Relaxed structures from a DFT study of these cases:
- the sublimation Os3(CO)12(s) → Os3(CO)12(g); molecular crystal, 4 formula units per primitive cell
- the sublimation 1/3 Os3(CO)12(s) → OsC4O4(g); molecular crystal, 4 formula units per primitive cell
- gaseous Os3(CO)12 in the saturated vapor over solid Os3(CO)12; molecular crystal, 4 formula units per primitive cell
- gaseous OsC4O4 in the saturated vapor over solid Os3(CO)12; molecular crystal, 4 formula units per primitive cell
- gaseous OsC4O4, the monomer of Os3(CO)12; 4 formula units per primitive cell

They can include metastable forms, forms that only their symmetry keeps from distorting, and reference structures, such as a clean host or a free molecule. Many lattices were held, and may come from another functional.

The crystal (Os3(CO)12), relaxed in rev-vdW-DF2 with the lattice free:
{"group": "P2_1/c", "cell": {"a": 7.999, "b": 14.68, "c": 15.179, "beta": 110.59}, "sites": [["C", "4e", 0.0226, 0.6637, 0.1125], ["C", "4e", 0.0415, 0.0313, 0.6243], ["C", "4e", 0.069, 0.6855, 0.3927], ["C", "4e", 0.0921, 0.0214, 0.9071], ["C", "4e", 0.0987, 0.072, 0.2549], ["C", "4e", 0.2189, 0.7081, 0.7391], ["C", "4e", 0.2457, 0.1431, 0.767], ["C", "4e", 0.3608, 0.6892, 0.1058], ["C", "4e", 0.3813, 0.5945, 0.4333], ["C", "4e", 0.3876, 0.0518, 0.627], ["C", "4e", 0.4822, 0.5174, 0.6828], ["C", "4e", 0.493, 0.176, 0.2013], ["O", "4e", 0.0286, 0.7497, 0.924], ["O", "4e", 0.0622, 0.0836, 0.9465], ["O", "4e", 0.0967, 0.5404, 0.9345], ["O", "4e", 0.1189, 0.1647, 0.4442], ["O", "4e", 0.1908, 0.6358, 0.762], ["O", "4e", 0.223, 0.2135, 0.7961], ["O", "4e", 0.246, 0.0688, 0.3052], ["O", "4e", 0.3386, 0.5189, 0.6273], ["O", "4e", 0.3487, 0.185, 0.1484], ["O", "4e", 0.4182, 0.7019, 0.0465], ["O", "4e", 0.4549, 0.0678, 0.5727], ["O", "4e", 0.4827, 0.105, 0.0064], ["Os", "4e", 0.1411, 0.5804, 0.3405], ["Os", "4e", 0.2661, 0.672, 0.2049], ["Os", "4e", 0.2811, 0.0265, 0.7204]]}

A free molecule (12 C, 12 O and 3 Os atoms), relaxed in rev-vdW-DF2:
27
pbc="F F F"
O -1.511 -3.139 -0.418
O 2.869 -3.15 -0.783
O 2.796 1.151 -1.78
O 0.005 -1.296 -4.134
O 1.092 -2.915 3.013
O -2.779 -1.177 1.789
O 3.182 0.58 1.36
O -0.19 1.579 4.03
O -0.951 2.697 -3.255
O 1.507 3.145 0.387
O -3.195 -0.56 -1.338
O -2.825 3.085 1.128
C -0.73 -2.316 -0.652
C 2.019 -2.371 -0.909
C 1.986 0.373 -1.496
C 0.273 -1.174 -3.012
C 0.787 -1.926 2.489
C -1.673 -0.851 1.672
C 2.067 0.268 1.405
C -0.068 0.861 3.127
C -0.942 2.167 -2.223
C 0.655 2.426 0.07
C -2.305 0.1 -0.999
C -2.068 2.443 0.527
Os 0.666 -1.03 -1.139
Os 0.209 -0.309 1.632
Os -0.875 1.339 -0.493

A free molecule (4 C, 4 O and 1 Os atoms, net moment 2 μB), relaxed in rev-vdW-DF2:
9
pbc="F F F"
O -0.81 -1.731 2.644
O 0.493 -1.99 -1.845
O 2.211 2.247 -0.84
O -2.366 1.3 -0.567
C -0.396 -1.044 1.803
C 0.436 -1.201 -0.993
C 1.499 1.45 -0.382
C -1.356 0.862 -0.192
Os 0.29 0.107 0.373

A free molecule (4 C, 4 O and 1 Os atoms), relaxed in rev-vdW-DF2:
9
pbc="F F F"
O -0.765 -1.628 2.498
O 1.144 -2.326 -1.66
O 2.092 2.119 -0.782
O -2.471 1.835 -0.056
C -0.583 -1.081 1.49
C 0.827 -1.463 -0.95
C 1.255 1.33 -0.621
C -1.499 1.215 0.081
Os 0 0 0
